Relaxed structures from a DFT study of an O vacancy near the interface of amorphous Al2O3 on amorphous InGa3Zn2O8

They can include metastable forms and reference structures, such as a clean host or a free molecule. Learned potentials proposed many of the starting structures, and made any amorphous part.

A periodic cell (Al52Ga30In10O157Zn20, charge +1, net moment 1 μB), relaxed in r2SCAN:
269
Lattice="11 0 0 0 11 0 0 0 25.3497" pbc="T T T"
Ga 8.366 3.91 0.246
O 7.874 9.381 0.226
O 0.286 9.905 0.289
In 2.519 3.9 0.446
Zn 7.574 0.332 0.736
Zn 3.611 0.675 0.697
O 5.604 7.189 0.719
Ga 9.589 9.091 0.937
Ga 5.545 5.231 0.969
Ga 3.444 7.339 1.008
O 5.802 3.192 1.215
O 3.688 5.465 1.168
O 8.95 5.466 1.17
O 1.52 7.726 1.201
In 10.987 6.192 1.271
O 8.975 2.822 1.623
O 2.997 2.288 1.683
Zn 10.922 2.865 1.709
O 3.296 10.093 1.728
O 0.361 0.985 1.773
Zn 1.444 9.7 1.909
O 8.98 10.554 2.146
O 6.27 0.354 2.193
O 0.785 4.457 2.334
O 9.861 7.798 2.334
Ga 6.035 2.098 2.632
O 6.008 5.51 2.806
Zn 8.297 6.408 2.777
O 3.928 7.814 2.786
O 7.249 8.002 3.101
Ga 10.285 0.378 3.166
Zn 8.685 3.687 3.283
Ga 5.617 7.286 3.343
Ga 2.819 2.014 3.464
Ga 3.85 9.859 3.45
In 7.282 10.013 3.483
O 0.372 9.829 3.6
O 4.641 2.549 3.872
Zn 4.763 4.583 3.905
O 0.936 6.715 3.87
O 7.272 2.465 3.954
Ga 10.7 8.074 3.969
O 2.865 0.344 4.128
Ga 1.258 4.811 4.085
O 10.004 1.862 4.279
O 8.72 5.248 4.32
Zn 2.781 7.137 4.323
O 5.412 9.77 4.406
O 1.748 2.945 4.588
O 3.099 5.213 4.687
O 8.652 10.691 4.94
O 2.94 8.914 5.037
Zn 1.595 10.352 5.117
Ga 8.308 1.534 5.214
O 5.153 7.224 5.17
Ga 5.483 2.465 5.569
O 5.896 4.274 5.628
O 10.026 8.006 5.646
O 0.514 4.697 5.833
Zn 10.71 2.899 5.85
Ga 4.606 8.854 5.975
O 6.65 1.165 6.126
In 7.806 4.997 6.223
Zn 4.793 5.859 6.412
O 8.761 2.869 6.51
In 2.436 3.867 6.532
Zn 10.736 6.328 6.588
O 4.04 2.442 6.743
In 9.115 9.585 6.702
O 0.538 10.309 6.673
O 4.518 10.452 6.993
O 7.075 9.176 7.198
O 0.948 2.442 7.435
O 1.345 7.053 7.433
Ga 6.295 10.821 7.377
O 9.185 5.749 7.509
Zn 1.538 0.582 7.72
O 6.306 6.021 7.657
Ga 0.856 8.744 7.727
O 3.637 5.091 7.76
O 4.2 8.048 7.787
O 8.833 0.253 8.116
Ga 4.435 1.927 8.457
In 8.019 2.22 8.477
O 10.13 8.839 8.454
O 6.112 1.166 8.706
Zn 2.868 6.712 8.69
Ga 3.848 9.789 8.672
In 6.169 7.838 8.756
O 3.133 0.751 8.895
Ga 5.427 4.838 8.937
O 2.011 9.553 8.86
O 7.106 3.998 9.072
Ga 0.343 2.72 9.188
Zn 8.765 5.112 9.255
O 9.634 3.229 9.555
O 5.465 9.7 9.633
O 4.487 3.299 9.676
O 0.212 0.892 9.756
O 1.563 3.952 9.819
Ga 9.559 10.958 9.825
Ga 9.521 7.92 9.897
O 4.853 6.303 9.972
O 7.771 7.43 9.984
Zn 1.869 0.035 10.331
O 10.002 6.234 10.432
Zn 6.29 0.226 10.55
O 8.182 1.024 10.61
O 2.041 6.949 10.574
Ga 3.043 3.345 10.797
O 9.805 9.483 10.995
In 0.729 5.402 11.182
O 2.963 9.806 11.29
O 2.421 1.743 11.495
In 9.137 2.638 11.677
Zn 7.883 6.398 11.674
Ga 4.444 6.347 11.766
Ga 2.18 8.287 11.853
O 5.285 0.977 12.041
O 8.137 4.509 12.049
O 3.423 4.707 12.012
O 10.979 3.543 12.12
O 6.091 6.867 12.433
Zn 3.618 0.17 12.485
O 10.239 1.096 12.837
Ga 1.038 1.553 12.764
Ga 9.86 9.117 12.843
O 3.49 7.478 12.945
O 8.511 7.838 13.002
O 0.636 8.348 12.984
O 0.686 5.664 13.299
Ga 6.118 1.83 13.382
O 1.924 0.056 13.493
O 5.736 3.649 13.52
Ga 6.738 8.253 13.519
O 7.952 2.309 13.639
Al 7.445 4.146 13.59
Zn 3.854 4.079 13.749
O 6.589 10.05 13.773
Al 0.262 4.066 13.865
O 1.521 2.807 13.992
Al 0.731 7.096 14.264
O 9.731 10.035 14.441
Ga 9.442 0.944 14.572
O 7.5 5.533 14.708
Al 3.758 7.512 14.769
O 4.19 5.699 14.989
O 5.518 1.367 15.116
O 5.784 7.598 15.074
O 3.406 9.305 15.088
Al 2.034 10.475 15.129
O 2.11 6.853 15.284
O 10.354 7.301 15.305
Al 6.489 10.847 15.312
O 3.294 3.458 15.592
Al 5.868 5.781 15.597
Al 8.775 6.519 15.63
O 10.566 2.01 15.749
Al 1.571 2.531 15.797
O 0.804 4.309 15.795
O 8.086 0.409 15.882
Al 2.554 5.19 15.878
Al 9.987 9 15.941
O 2.332 0.955 16.046
O 0.714 9.666 16.044
O 8.288 8.224 16.053
Al 4.823 2.7 16.174
O 5.892 4.108 16.418
Al 9.925 3.556 16.489
O 5.782 9.798 16.508
O 9.083 5.152 16.741
Al 6.625 8.205 16.727
Al 4.115 9.349 16.735
O 8.214 2.866 16.96
O 4.148 7.639 17.041
O 6.788 6.347 17.118
Al 7.424 4.427 17.299
Al 8.06 1.208 17.479
O 2.647 5.317 17.62
O 2.967 10.196 17.645
O 4.403 1.951 17.672
O 1.625 2.596 17.762
Al 1.216 9.627 17.777
Al 2.779 1.021 17.925
O 10.291 9.12 18.111
O 10.413 3.47 18.249
Al 2.969 6.989 18.175
O 1.499 7.955 18.235
O 6.637 0.606 18.32
Al 1.332 4.344 18.425
O 6.947 8.515 18.45
O 9.486 0.818 18.46
O 1.014 0.231 18.59
Al 0.039 1.81 18.594
O 0.219 5.71 18.603
Al 7.36 6.814 18.911
O 7.663 4.778 19.027
Al 9.572 5.052 19.038
Al 10.864 7.429 18.962
O 9.108 6.852 19.059
Al 5.243 1.553 19.221
Al 9.571 10.252 19.349
Al 6.482 10.044 19.386
O 4.825 9.343 19.64
O 3.499 0.934 19.674
O 3.565 6.788 19.799
O 6.086 2.906 20.132
O 2.008 4.246 20.116
O 6.064 6.411 20.057
O 8.072 10.085 20.215
O 0.597 1.912 20.28
Al 1.111 0.152 20.497
Al 6.231 4.687 20.547
O 5.818 0.454 20.617
Al 5.021 7.821 20.636
O 2.211 9.737 20.589
O 9.898 4.692 20.731
O 0.297 7.483 20.685
Al 3.894 10.462 20.685
O 10.553 10.34 20.776
Al 3.057 5.506 20.873
Al 1.423 3.032 21.3
O 4.479 4.589 21.404
Al 6.678 1.798 21.5
Al 0.156 5.832 21.597
Al 1.835 8.159 21.552
O 6.382 8.568 21.572
O 3.707 8.212 21.885
Al 7.719 9.572 21.888
O 8.354 2.348 21.986
O 7.282 4.887 22.036
O 1.914 6.266 21.969
Al 8.954 4.205 22.182
O 1.125 0.404 22.286
O 2.801 2.44 22.28
O 0.544 4.003 22.436
O 4.025 10.927 22.489
Al 10.73 10.187 22.607
Al 4.237 3.39 22.691
O 9.203 9.063 22.722
O 7.203 0.108 22.838
O 9.874 6.042 22.802
O 5.726 2.454 22.854
O 0.919 8.836 23.046
Al 2.595 0.814 23.069
O 5.083 6.386 23.408
Al 8.545 1.363 23.48
Al 6.66 5.775 23.457
Al 4.299 7.909 23.494
Al 5.479 10.808 23.542
Al 9.329 7.485 23.572
O 10.048 0.483 23.881
O 9.333 3.763 23.96
Al 0.097 3.978 24.106
O 7.658 7.121 24.054
O 5.479 9.141 24.135
O 4.121 3.495 24.446
O 2.969 8.02 24.644
O 2.168 0.553 24.718
Al 5.774 2.598 24.787
O 6.704 4.585 24.834
Al 1.139 8.394 24.796
O 5.179 0.868 24.912
O 7.593 1.913 24.878
O 0.976 5.18 25.024
O 10.349 7.713 25.006
O 0.572 2.601 25.104
Al 6.661 8.204 25.085
Al 0.46 0.757 25.253

A periodic cell (Al52Ga30In10O157Zn20, charge +2), relaxed in r2SCAN:
269
Lattice="11 0 0 0 11 0 0 0 25.3497" pbc="T T T"
Ga 8.349 3.923 0.234
O 7.877 9.397 0.209
O 0.283 9.917 0.278
In 2.515 3.918 0.439
O 5.568 7.182 0.589
Zn 7.56 0.348 0.721
Zn 3.612 0.689 0.703
Ga 9.591 9.112 0.917
Ga 5.541 5.248 0.954
Ga 3.453 7.355 0.987
O 8.941 5.492 1.127
O 5.832 3.235 1.212
O 3.683 5.479 1.16
O 1.532 7.744 1.185
In 10.991 6.211 1.261
O 8.981 2.854 1.622
O 3.013 2.312 1.671
Zn 10.92 2.881 1.714
O 3.302 10.091 1.703
O 0.365 1.003 1.78
Zn 1.448 9.716 1.895
O 8.983 10.58 2.122
O 6.264 0.388 2.185
O 0.795 4.474 2.313
O 9.859 7.817 2.306
Ga 6.041 2.132 2.63
Zn 8.29 6.43 2.736
O 6.011 5.548 2.781
O 3.955 7.822 2.762
O 7.24 8.032 3.014
Ga 10.277 0.399 3.166
Zn 8.684 3.72 3.275
Ga 2.829 2.042 3.45
Ga 5.631 7.312 3.361
Ga 3.873 9.873 3.421
In 7.286 10.035 3.444
O 0.377 9.853 3.584
O 0.931 6.734 3.829
O 7.274 2.505 3.949
O 4.644 2.587 3.861
Zn 4.766 4.62 3.889
Ga 10.704 8.098 3.933
O 2.905 0.367 4.098
Ga 1.261 4.832 4.062
O 9.998 1.889 4.281
O 8.707 5.29 4.299
Zn 2.771 7.16 4.273
O 5.43 9.765 4.381
O 1.756 2.97 4.573
O 3.099 5.248 4.677
O 8.645 10.723 4.903
O 2.957 8.922 5.001
Zn 1.632 10.382 5.076
Ga 8.297 1.565 5.207
O 5.204 7.232 5.176
Ga 5.461 2.494 5.568
O 5.872 4.303 5.621
O 10.014 8.026 5.599
Zn 10.68 2.945 5.84
O 0.495 4.729 5.795
Ga 4.617 8.859 5.95
O 6.636 1.194 6.114
In 7.782 5.032 6.188
Zn 4.766 5.889 6.418
O 8.732 2.911 6.51
In 2.422 3.898 6.508
Zn 10.717 6.357 6.542
In 9.075 9.586 6.641
O 0.6 10.343 6.641
O 4.018 2.461 6.739
O 4.5 10.454 6.965
O 7.04 9.186 7.164
Ga 6.274 10.839 7.344
O 0.921 2.521 7.421
O 1.334 7.059 7.394
O 9.154 5.814 7.483
Zn 1.496 0.665 7.676
O 6.29 6.014 7.669
O 4.191 8.034 7.746
Ga 0.896 8.773 7.658
O 3.616 5.1 7.762
O 8.808 0.258 8.032
O 10.149 8.857 8.339
Ga 4.388 1.922 8.454
In 7.97 2.21 8.461
Ga 3.826 9.78 8.633
O 6.063 1.158 8.692
Zn 2.815 6.716 8.684
In 6.144 7.852 8.727
O 3.08 0.728 8.849
Ga 5.381 4.832 8.924
O 2.025 9.441 8.907
O 7.057 3.982 9.096
Ga 0.303 2.741 9.18
Zn 8.736 5.066 9.17
O 0.205 0.885 9.621
O 9.593 3.244 9.557
O 5.411 9.686 9.641
O 4.426 3.296 9.68
Ga 9.542 7.933 9.746
Ga 9.549 10.976 9.741
O 1.504 3.952 9.866
O 7.776 7.53 9.939
O 4.811 6.306 9.966
Zn 1.823 0.007 10.284
O 9.975 6.252 10.404
O 8.163 1.019 10.504
Zn 6.25 0.227 10.552
O 1.981 6.859 10.619
Ga 2.986 3.31 10.81
O 9.862 9.478 10.876
In 0.647 5.345 11.276
O 2.844 9.807 11.334
O 2.388 1.693 11.48
Zn 8.19 6.452 11.521
In 9.035 2.644 11.673
Ga 4.34 6.263 11.722
Ga 2.098 8.259 11.824
O 5.223 1.012 12.012
O 10.931 3.453 12.134
O 8.115 4.577 12.067
O 3.313 4.668 12.059
Zn 3.621 0.121 12.496
O 6.078 6.499 12.512
O 10.307 1.024 12.71
Ga 9.847 9.133 12.704
Ga 1.079 1.462 12.793
O 3.522 7.522 12.838
O 8.458 7.874 12.876
O 0.547 8.219 12.968
Al 6.866 4.994 13.188
Ga 6.093 1.928 13.313
O 7.904 1.873 13.327
O 5.691 3.723 13.405
O 0.357 5.516 13.428
Ga 6.741 8.185 13.548
O 1.955 0.019 13.577
O 6.53 9.987 13.693
Zn 3.814 4.008 13.794
Al 0.21 3.813 13.876
O 1.646 2.766 14.018
Ga 9.22 0.985 14.303
Al 0.568 6.992 14.3
O 9.688 10.068 14.272
Al 3.702 7.557 14.624
O 7.351 5.787 14.686
O 4.169 5.78 14.93
O 10.091 2.799 15
O 5.659 7.72 15.038
O 5.542 1.423 15.054
O 3.323 9.265 15.13
O 2.059 6.848 15.192
Al 1.97 10.458 15.219
Al 6.476 10.868 15.195
O 10.206 7.276 15.368
O 3.478 3.501 15.681
Al 5.784 5.991 15.714
Al 9.902 9.061 15.738
O 8.096 0.401 15.837
Al 1.93 2.646 15.83
O 0.938 4.322 15.836
Al 8.546 6.598 15.811
Al 2.661 5.274 15.888
O 8.225 8.436 16.007
O 2.209 0.966 16.128
O 0.576 9.692 16.088
Al 5.218 2.699 16.377
Al 10.259 3.862 16.438
O 5.767 4.42 16.535
O 5.742 9.897 16.466
O 8.92 4.988 16.573
Al 4.111 9.337 16.736
Al 6.639 8.398 16.833
O 7.14 2.559 17.099
O 6.966 6.565 17.057
O 4.315 7.656 17.172
Al 7.361 4.263 17.311
Al 7.878 1.045 17.524
O 2.796 5.38 17.639
O 2.884 10.135 17.608
O 4.38 1.895 17.713
O 1.546 2.7 17.786
Al 1.128 9.564 17.844
Al 2.753 0.95 17.977
O 9.986 3.25 18.073
O 1.526 7.847 18.17
Al 3.085 7.039 18.255
O 10.378 9.046 18.349
O 9.42 0.726 18.391
O 6.555 0.377 18.454
Al 1.605 4.388 18.499
O 0.205 5.463 18.468
O 0.987 0.27 18.576
Al 10.926 1.805 18.602
O 7.03 8.556 18.552
O 9.166 6.718 18.94
Al 7.403 6.814 18.897
Al 10.902 7.306 18.916
O 7.638 4.751 18.992
Al 9.541 4.902 19.044
Al 5.232 1.435 19.268
Al 9.561 10.226 19.411
O 4.763 9.29 19.637
Al 6.467 9.947 19.633
O 3.443 0.838 19.72
O 3.577 6.778 19.901
O 6.091 6.399 20.033
O 6.081 2.851 20.141
O 2.074 4.283 20.203
O 0.558 1.97 20.256
O 8.109 10.178 20.331
Al 1.113 0.185 20.481
Al 6.235 4.649 20.52
O 2.108 9.683 20.535
O 0.355 7.319 20.631
O 5.777 0.418 20.738
O 9.919 4.616 20.726
Al 5.034 7.792 20.662
Al 3.815 10.324 20.756
O 10.552 10.411 20.82
Al 3.109 5.524 21.016
Al 1.428 3.016 21.324
O 4.523 4.553 21.421
O 6.422 8.682 21.423
Al 6.687 1.776 21.512
Al 0.2 5.769 21.641
Al 1.808 8.144 21.553
O 3.701 8.361 21.866
O 8.358 2.35 21.983
O 7.288 4.882 22.005
Al 7.759 9.619 21.966
O 1.954 6.295 22.08
Al 8.94 4.186 22.176
O 1.151 0.451 22.265
O 2.813 2.447 22.29
O 0.58 4.022 22.452
O 3.989 10.922 22.531
Al 10.747 10.231 22.619
Al 4.264 3.355 22.696
O 9.87 6.024 22.78
O 9.237 9.068 22.752
O 7.234 0.129 22.904
O 5.74 2.419 22.878
O 0.916 8.854 23.028
Al 2.596 0.836 23.094
O 5.111 6.5 23.157
Al 6.645 5.802 23.401
Al 8.566 1.41 23.501
Al 4.295 7.985 23.473
Al 5.479 10.871 23.534
Al 9.347 7.474 23.564
O 10.069 0.519 23.887
O 9.335 3.743 23.948
O 7.654 7.145 23.998
Al 0.094 3.988 24.117
O 5.516 9.18 24.078
O 4.134 3.521 24.441
O 2.975 8.041 24.623
O 2.159 0.567 24.733
Al 5.781 2.62 24.797
O 6.681 4.621 24.788
Al 1.142 8.406 24.784
O 5.187 0.892 24.936
O 7.6 1.956 24.894
O 0.973 5.201 25.013
O 10.363 7.713 24.992
Al 6.671 8.228 25.047
O 0.582 2.62 25.111
Al 0.459 0.777 25.268

A periodic cell (Al52Ga30In10O157Zn20, charge +2), relaxed in r2SCAN:
269
Lattice="11 0 0 0 11 0 0 0 25.3497" pbc="T T T"
Ga 8.369 3.916 0.239
O 7.882 9.401 0.214
O 0.296 9.92 0.284
In 2.522 3.911 0.45
Zn 7.586 0.355 0.732
Zn 3.634 0.679 0.703
O 5.595 7.192 0.659
Ga 9.596 9.107 0.926
Ga 5.548 5.239 0.964
Ga 3.459 7.35 0.997
O 8.96 5.474 1.149
O 5.82 3.211 1.211
O 3.693 5.475 1.165
O 1.534 7.739 1.193
In 10.998 6.207 1.268
O 8.979 2.829 1.62
O 3.015 2.296 1.676
Zn 10.92 2.877 1.705
O 3.307 10.092 1.719
O 0.376 1.001 1.778
Zn 1.453 9.707 1.905
O 8.985 10.571 2.136
O 6.267 0.366 2.179
O 0.802 4.462 2.312
O 9.858 7.81 2.317
Ga 6.028 2.108 2.628
O 6.011 5.522 2.796
Zn 8.297 6.414 2.751
O 3.945 7.814 2.777
O 7.247 8.01 3.062
Ga 10.29 0.389 3.159
Zn 8.673 3.691 3.276
Ga 5.626 7.291 3.357
Ga 3.86 9.861 3.441
Ga 2.813 2.014 3.451
In 7.279 10.018 3.457
O 0.37 9.835 3.59
O 0.92 6.717 3.839
O 4.633 2.558 3.863
Zn 4.757 4.594 3.891
O 7.264 2.472 3.951
Ga 10.691 8.082 3.953
O 2.873 0.345 4.12
Ga 1.25 4.815 4.066
O 9.989 1.86 4.282
O 8.707 5.258 4.304
Zn 2.765 7.139 4.281
O 5.419 9.76 4.399
O 1.74 2.948 4.571
O 3.089 5.224 4.676
O 8.624 10.689 4.937
O 2.942 8.903 5.015
Zn 1.603 10.344 5.098
Ga 8.289 1.532 5.208
O 5.183 7.212 5.177
Ga 5.453 2.468 5.566
O 5.865 4.276 5.624
O 10.015 8.007 5.629
Zn 10.68 2.915 5.833
O 0.49 4.701 5.805
Ga 4.604 8.836 5.96
O 6.628 1.177 6.128
In 7.776 5.003 6.192
Zn 4.757 5.865 6.42
O 8.732 2.875 6.507
In 2.418 3.873 6.502
Zn 10.703 6.319 6.569
O 4.007 2.431 6.734
In 9.066 9.56 6.681
O 0.55 10.309 6.659
O 4.486 10.432 6.978
O 7.028 9.161 7.186
Ga 6.261 10.815 7.347
O 0.927 2.464 7.415
O 1.312 7.035 7.415
O 9.145 5.755 7.494
Zn 1.53 0.61 7.651
O 6.279 5.985 7.668
Ga 0.837 8.735 7.694
O 3.6 5.077 7.761
O 4.176 8.012 7.759
O 8.781 0.238 8.081
Ga 4.379 1.902 8.449
In 7.961 2.208 8.45
O 10.104 8.822 8.417
Ga 3.811 9.749 8.643
O 6.056 1.142 8.694
Zn 2.799 6.685 8.698
In 6.133 7.818 8.743
O 3.073 0.715 8.86
Ga 5.376 4.812 8.932
O 1.994 9.462 8.879
O 7.055 3.967 9.122
Ga 0.304 2.709 9.156
Zn 8.698 5.11 9.227
O 9.598 3.226 9.537
O 5.403 9.658 9.642
O 0.158 0.882 9.71
O 4.42 3.277 9.671
Ga 9.514 10.94 9.784
O 1.469 3.943 9.872
Ga 9.508 7.888 9.852
O 4.794 6.285 9.961
O 7.749 7.419 9.957
Zn 1.791 10.984 10.273
Zn 6.238 0.193 10.518
O 9.942 6.202 10.454
O 8.127 1.001 10.568
O 1.931 6.878 10.598
Ga 2.978 3.335 10.789
O 9.79 9.461 10.944
In 0.629 5.343 11.286
O 2.857 9.785 11.292
O 2.369 1.715 11.463
In 9.111 2.627 11.593
Ga 4.42 6.333 11.749
Zn 7.9 6.409 11.658
Ga 2.101 8.25 11.82
O 5.197 0.935 12
O 8.174 4.508 12.05
O 3.339 4.712 12.01
O 10.976 3.414 12.237
O 6.079 6.836 12.426
Zn 3.515 0.157 12.45
O 10.178 1.024 12.699
Ga 0.982 1.554 12.73
Ga 9.836 9.128 12.786
O 3.472 7.494 12.887
O 8.482 7.856 12.985
O 0.565 8.262 12.97
Ga 6.016 1.803 13.32
O 5.662 3.633 13.449
O 0.376 5.544 13.426
O 1.834 0.039 13.491
O 7.847 2.276 13.519
Al 7.336 4.163 13.506
Ga 6.714 8.268 13.481
Zn 3.792 4.056 13.722
O 6.59 10.076 13.744
O 1.662 2.73 14.009
Al 0.293 3.873 14.012
Ga 9.221 1.026 14.332
Al 0.623 7.032 14.276
O 9.675 10.097 14.357
O 7.477 5.524 14.655
Al 3.722 7.548 14.682
O 4.178 5.74 14.945
O 10.12 2.718 15.033
O 5.765 7.629 15.043
O 5.533 1.381 15.098
O 3.358 9.313 15.081
Al 1.973 10.485 15.127
O 2.081 6.876 15.21
O 10.278 7.332 15.335
Al 6.491 10.855 15.291
O 3.441 3.49 15.615
Al 5.858 5.818 15.551
Al 8.671 6.581 15.667
O 8.091 0.47 15.845
Al 1.875 2.641 15.825
O 0.993 4.307 15.773
Al 9.925 9.061 15.834
Al 2.601 5.27 15.869
O 8.232 8.322 16.036
O 2.274 0.964 16.065
O 0.63 9.723 16.055
Al 4.92 2.695 16.2
O 5.899 4.158 16.405
O 5.754 9.835 16.485
Al 9.737 3.537 16.554
O 9.041 5.142 16.666
Al 6.569 8.244 16.742
Al 4.093 9.366 16.716
O 8.117 2.852 17.038
O 6.849 6.382 17.057
O 4.214 7.667 17.069
Al 7.385 4.471 17.319
Al 8.029 1.171 17.503
O 2.707 5.366 17.614
O 2.93 10.192 17.622
O 4.42 1.93 17.669
O 1.657 2.633 17.764
Al 1.173 9.628 17.792
Al 2.78 0.998 17.957
O 10.378 3.427 18.204
Al 3.019 7.032 18.195
O 1.521 7.947 18.199
O 10.34 9.124 18.211
O 6.63 0.564 18.339
O 9.523 0.818 18.398
Al 1.4 4.389 18.407
O 6.943 8.523 18.461
O 1.03 0.264 18.606
Al 0.062 1.828 18.642
O 0.214 5.688 18.553
Al 7.382 6.842 18.932
O 7.678 4.815 19.024
O 9.131 6.855 19.045
Al 10.891 7.429 18.953
Al 9.582 5.064 19.066
Al 5.253 1.531 19.236
Al 9.602 10.276 19.371
Al 6.48 10.011 19.47
O 4.792 9.351 19.614
O 3.502 0.925 19.684
O 3.577 6.809 19.822
O 6.068 6.418 20.049
O 6.105 2.907 20.119
O 2.021 4.285 20.115
O 8.105 10.146 20.218
O 0.615 1.944 20.305
Al 1.129 0.175 20.524
O 5.823 0.455 20.637
Al 6.224 4.691 20.559
Al 5.023 7.836 20.624
O 2.193 9.739 20.58
O 9.929 4.682 20.733
O 0.333 7.454 20.673
Al 3.882 10.439 20.706
O 10.561 10.395 20.806
Al 3.077 5.528 20.898
Al 1.451 3.066 21.311
O 4.491 4.585 21.394
O 6.419 8.654 21.445
Al 6.697 1.802 21.504
Al 0.191 5.832 21.624
Al 1.844 8.173 21.559
O 3.726 8.279 21.876
Al 7.756 9.619 21.89
O 8.371 2.369 21.973
O 7.294 4.901 22.026
O 1.95 6.293 22.001
Al 8.961 4.22 22.181
O 1.152 0.423 22.303
O 2.819 2.459 22.281
O 0.581 4.043 22.445
O 4.032 10.948 22.494
Al 10.746 10.215 22.628
Al 4.255 3.401 22.696
O 9.221 9.081 22.723
O 7.225 0.142 22.835
O 9.876 6.049 22.791
O 5.742 2.468 22.851
O 0.926 8.849 23.042
Al 2.617 0.84 23.087
O 5.103 6.423 23.307
Al 6.668 5.792 23.446
Al 8.573 1.409 23.483
Al 4.307 7.934 23.485
Al 5.495 10.837 23.533
Al 9.342 7.498 23.566
O 10.064 0.509 23.886
O 9.348 3.756 23.949
O 7.665 7.143 24.029
Al 0.11 3.993 24.111
O 5.513 9.156 24.089
O 4.134 3.514 24.446
O 2.982 8.034 24.633
O 2.185 0.569 24.731
Al 5.785 2.616 24.787
O 6.707 4.604 24.819
Al 1.15 8.405 24.794
O 5.194 0.885 24.909
O 7.604 1.941 24.876
O 0.985 5.201 25.019
O 10.36 7.726 24.997
O 0.588 2.617 25.104
Al 6.674 8.224 25.069
Al 0.479 0.773 25.261
